Relaxed crystal structures

CaZnF4 (I41/a), relaxed in PBE:
{"group": "I4_1/a", "origin": 2, "cell": {"a": 5.344, "c": 11.231}, "sites": [["Ca", "4a", 0, 0.25, 0.125], ["Zn", "4b", 0, 0.25, 0.625], ["F", "16f", 0.1749, 0.0142, 0.2886]]}

Rb2ZnF4 (I4/mmm), relaxed in PBE:
{"group": "I4/mmm", "cell": {"a": 4.233, "c": 13.863}, "sites": [["Zn", "2a", 0, 0, 0], ["Rb", "4e", 0, 0, 0.3548], ["F", "4c", 0, 0.5, 0], ["F", "4e", 0, 0, 0.1466]]}

CsZnInF6 (Imma), relaxed in PBE:
{"group": "Imma", "cell": {"a": 7.915, "b": 7.539, "c": 10.976}, "sites": [["Zn", "4a", 0, 0, 0], ["In", "4c", 0.25, 0.25, 0.25], ["Cs", "4e", 0, 0.25, 0.654], ["F", "4e", 0, 0.25, 0.9422], ["F", "4e", 0, 0.25, 0.3267], ["F", "16j", 0.1902, 0.0459, 0.1294]]}

ZnF2 (I-42d), relaxed in PBE:
{"group": "I-42d", "cell": {"a": 5.879, "c": 8.546}, "sites": [["Zn", "4a", 0, 0, 0], ["F", "8d", 0.1077, 0.25, 0.125]]}

Zn2Ga3F13 (R-3m), relaxed in PBE:
{"group": "R-3m", "cell": {"a": 7.363, "c": 27.325}, "sites": [["Ga", "9e", 0.5, 0, 0], ["Zn", "6c", 0, 0, 0.4306], ["F", "3b", 0, 0, 0.5], ["F", "18h", 0.4725, 0.5275, 0.0686], ["F", "18h", 0.209, 0.791, 0.9908]]}

CsZnGaF6 (Imma), relaxed in PBE:
{"group": "Imma", "cell": {"a": 7.478, "b": 7.367, "c": 10.553}, "sites": [["Zn", "4a", 0, 0, 0], ["Ga", "4c", 0.25, 0.25, 0.25], ["Cs", "4e", 0, 0.25, 0.6293], ["F", "4e", 0, 0.25, 0.9261], ["F", "4e", 0, 0.25, 0.3081], ["F", "16j", 0.204, 0.0649, 0.1286]]}

ZnF2 (Fd-3m), relaxed in PBE:
{"group": "Fd-3m", "origin": 2, "cell": {"a": 8.859}, "sites": [["Zn", "8a", 0.125, 0.125, 0.125], ["F", "16c", 0, 0, 0]]}

Zn2Al3F13 (R-3m), relaxed in PBE:
{"group": "R-3m", "cell": {"a": 7.044, "c": 27.126}, "sites": [["Al", "9e", 0.5, 0, 0], ["Zn", "6c", 0, 0, 0.4301], ["F", "3b", 0, 0, 0.5], ["F", "18h", 0.4772, 0.5228, 0.0664], ["F", "18h", 0.2106, 0.7894, 0.9929]]}

Lu3Zn2F13 (C2/m), relaxed in PBE:
{"group": "C2/m", "cell": {"a": 16.951, "b": 6.124, "c": 7.552, "beta": 96.29}, "sites": [["Lu", "2a", 0, 0, 0], ["Lu", "4i", 0.3975, 0, 0.644], ["Zn", "4i", 0.8242, 0, 0.316], ["F", "4i", 0.7126, 0, 0.2363], ["F", "4i", 0.8939, 0, 0.1321], ["F", "8j", 0.8479, 0.253, 0.4636], ["F", "8j", 0.9493, 0.2502, 0.8213], ["F", "2d", 0, 0.5, 0.5]]}

CsYZnF6 (Imma), relaxed in PBE:
{"group": "Imma", "cell": {"a": 8.186, "b": 7.704, "c": 11.123}, "sites": [["Zn", "4a", 0, 0, 0], ["Y", "4c", 0.25, 0.25, 0.25], ["Cs", "4e", 0, 0.25, 0.6784], ["F", "4e", 0, 0.25, 0.9522], ["F", "4e", 0, 0.25, 0.3273], ["F", "16j", 0.1806, 0.0394, 0.131]]}
